Relaxed surfaces of Pd3Ag2S (P4132)

Miller indices refer to the conventional cell with roughly a = 7.2 Å. A slab's termination, or an adsorbate's site, needn't be the most stable one. Unless it was free, the lattice is the bulk crystal's, which may come from another functional.

A (310) slab (40 Ag, 60 Pd and 20 S atoms), relaxed in r2SCAN:
120
Lattice="7.2839 0 0 0 23.0336 0 0 0 25.988" pbc="T T F"
S 4.327 1.22 6.997
Ag 1.103 22.526 7.585
S 6.268 4.986 7.709
Pd 6.469 11.555 7.889
Pd 5.039 3.07 8.145
Ag 6.039 8.73 8.246
Pd 0.727 6.423 8.274
Ag 6.795 14.422 8.267
Pd 5.621 22.928 8.399
Ag 0.428 2.005 8.512
Ag 3.884 10.628 8.539
Pd 6.839 17.568 8.507
Ag 2.34 4.062 8.644
Pd 4.124 15.233 8.584
Ag 3.304 21.154 8.599
S 2.819 7.39 8.686
Pd 2.31 13.2 8.701
Pd 0.553 20.119 8.842
Pd 3.117 1.076 8.935
Pd 2.595 18.357 8.877
Pd 4.683 6.023 9
Pd 1.459 9.236 9.052
S 4.656 17.341 9.144
S 0.939 11.465 9.269
Ag 1.504 15.831 9.482
Ag 4.968 12.874 9.692
Pd 6.886 4.424 9.921
S 6.226 21.304 9.911
Pd 5.1 19.331 10.252
Pd 0.774 22.685 10.343
Ag 5.863 1.706 10.528
Ag 6.807 7.455 10.517
Pd 4.003 8.498 10.465
Pd 6.446 10.458 10.541
Pd 2.29 6.188 10.726
Pd 5.951 15.868 10.679
Ag 4.022 3.699 10.757
Pd 0.401 13.23 10.815
Ag 0.657 18.11 10.892
Pd 2.632 11.398 11.019
Ag 2.327 20.265 11.006
Ag 3.229 14.435 11.105
S 2.745 0.563 11.172
Pd 1.445 2.474 11.225
Pd 4.572 22.163 11.3
Pd 3.442 17.293 11.396
S 0.914 4.664 11.796
Ag 1.382 8.933 11.842
Ag 5.027 5.958 11.896
S 4.497 10.292 11.867
Pd 6.866 20.686 12.177
S 6.46 14.353 12.412
Pd 5.114 12.45 12.482
Pd 0.992 15.791 12.532
Ag 5.925 17.886 12.686
Ag 6.869 0.564 12.772
Pd 3.994 1.639 12.826
Pd 6.388 3.537 12.766
Pd 5.858 8.772 12.92
Ag 0.436 11.256 12.963
Ag 4.078 19.84 13.025
Pd 2.216 22.324 13.068
Pd 2.746 4.525 13.222
Pd 0.353 6.423 13.162
Ag 3.227 7.498 13.216
Ag 2.283 13.209 13.302
Pd 4.634 15.305 13.456
Pd 1.472 18.645 13.506
S 2.818 16.742 13.576
Pd 3.224 10.409 13.811
Ag 1.385 2.103 14.092
S 0.855 20.804 14.121
Ag 5.024 22.163 14.146
S 4.556 3.398 14.192
Pd 7.084 13.802 14.592
Pd 0.93 8.932 14.688
Pd 5.087 5.588 14.763
S 6.387 7.499 14.816
Ag 6.871 16.66 14.883
Ag 5.969 10.831 14.982
Pd 6.274 19.698 14.969
Ag 4.299 12.985 15.096
Ag 0.38 4.363 15.231
Pd 4.043 17.866 15.173
Pd 5.932 1.874 15.262
Pd 2.309 15.227 15.309
Pd 2.804 20.637 15.447
Ag 3.165 0.606 15.471
Ag 2.221 6.356 15.459
Pd 0.361 22.597 15.523
Pd 4.416 8.41 15.645
Pd 1.458 11.764 15.736
Pd 3.244 3.638 16.067
S 2.585 9.791 16.077
Ag 1.326 18.221 16.296
Ag 5.145 15.265 16.506
S 4.581 19.631 16.719
S 1.014 13.755 16.844
Pd 5.101 21.859 16.936
Pd 1.041 2.039 16.988
Pd 6.758 6.986 17.053
Pd 4.195 10.976 17.146
Pd 6.237 12.738 17.111
S 6.461 0.672 17.302
Ag 5.982 3.999 17.344
Pd 5.952 17.895 17.287
Ag 6.946 9.942 17.389
Pd 0.482 15.863 17.404
Ag 0.242 20.468 17.449
Ag 4.07 6.057 17.475
Pd 3.197 13.527 17.48
Pd 1.979 8.167 17.589
Pd 4.369 1.639 17.714
Ag 3.153 16.674 17.721
Ag 2.397 22.365 17.742
Pd 1.397 4.992 17.843
Pd 2.827 19.54 18.099
S 2.626 3.075 18.279
Ag 4.745 8.569 18.403
S 0.685 6.842 18.991

A (210) slab (32 Ag, 48 Pd and 16 S atoms), relaxed in r2SCAN:
96
Lattice="7.2839 0 0 0 16.2872 0 0 0 27.0689" pbc="T T F"
Pd 6.411 12.412 7.446
S 5.027 2.034 7.517
Ag 6.651 15.236 7.495
Pd 2.878 2.702 7.62
Pd 3.994 16.276 7.73
Pd 2.176 14.242 7.938
S 6.317 5.945 8.136
Ag 6.046 9.656 8.169
Ag 3.851 11.532 8.175
Ag 1.329 0.59 8.522
Pd 0.769 7.421 8.531
Pd 5.184 4.007 8.767
S 2.86 8.43 8.788
S 0.922 12.518 8.785
Pd 1.449 10.278 8.934
Ag 2.502 5.165 9.004
Ag 4.803 13.943 9.031
Pd 4.728 7.117 9.289
Pd 5.904 1.009 9.44
Ag 0.613 3.133 9.393
Pd 0.288 14.429 10.098
Pd 3.285 2.345 10.182
Pd 6.429 11.703 10.187
Ag 3.125 15.723 10.249
Pd 6.924 5.647 10.413
Pd 4.025 9.766 10.423
Pd 2.58 12.729 10.514
Ag 6.83 8.745 10.613
Pd 2.345 7.502 10.98
Ag 4.041 5.027 11.288
S 6.291 15.904 11.32
Ag 5.934 3.057 11.371
Pd 0.874 0.973 11.463
S 4.475 11.79 11.493
Ag 1.418 10.381 11.735
Pd 5.001 14.017 11.915
Pd 1.491 3.93 12.044
S 0.947 6.164 12.236
Ag 5.047 7.421 12.157
S 2.736 2.012 12.332
Pd 4.559 0.624 12.477
Ag 0.388 12.808 12.494
Ag 2.172 14.843 12.588
Pd 5.859 10.427 12.756
Ag 3.278 9.162 13.295
Pd 6.43 5.182 13.385
Pd 0.426 8.097 13.361
Pd 3.23 12.111 13.439
Pd 6.872 15.577 13.63
Pd 4.068 3.304 13.708
Pd 2.788 6.219 13.684
Ag 6.92 2.239 13.774
Pd 2.217 0.974 14.313
Ag 5.814 12.845 14.481
Pd 0.917 10.777 14.592
Ag 4.03 14.881 14.574
S 6.378 9.39 14.737
S 4.589 5.237 14.833
Ag 1.405 3.98 14.912
Pd 5.133 7.471 15.025
Pd 1.359 13.671 15.153
Ag 5.06 1.02 15.334
Pd 4.516 10.428 15.606
S 0.833 15.898 15.576
Ag 2.292 8.344 15.698
S 2.649 11.785 15.749
Ag 0.399 6.374 15.781
Pd 5.987 3.899 16.089
Ag 3.188 2.656 16.456
Pd 0.383 1.635 16.645
Pd 6.222 14.959 16.555
Pd 3.282 5.754 16.656
Ag 6.767 11.965 16.819
Pd 6.927 9.056 16.887
Pd 2.787 15.986 16.882
Pd 3.93 13.259 16.97
Pd 2.262 10.392 17.629
Ag 4.255 8.268 17.676
Pd 1.086 4.284 17.78
Ag 1.162 13.746 18.038
Pd 5.091 1.123 18.135
Ag 6.143 6.236 18.065
S 6.502 2.971 18.281
Pd 1.542 7.394 18.302
S 4.564 15.17 18.284
Pd 4.411 3.98 18.538
Ag 4.971 10.811 18.547
Ag 2.404 1.745 18.9
S 2.675 5.456 18.933
Ag 0.209 16.156 18.894
Pd 5.818 13.446 19.131
Pd 0.352 11.412 19.339
Pd 6.52 8.699 19.449
S 1.385 9.367 19.552
Ag 3.009 12.452 19.574
Pd 2.769 15.276 19.622
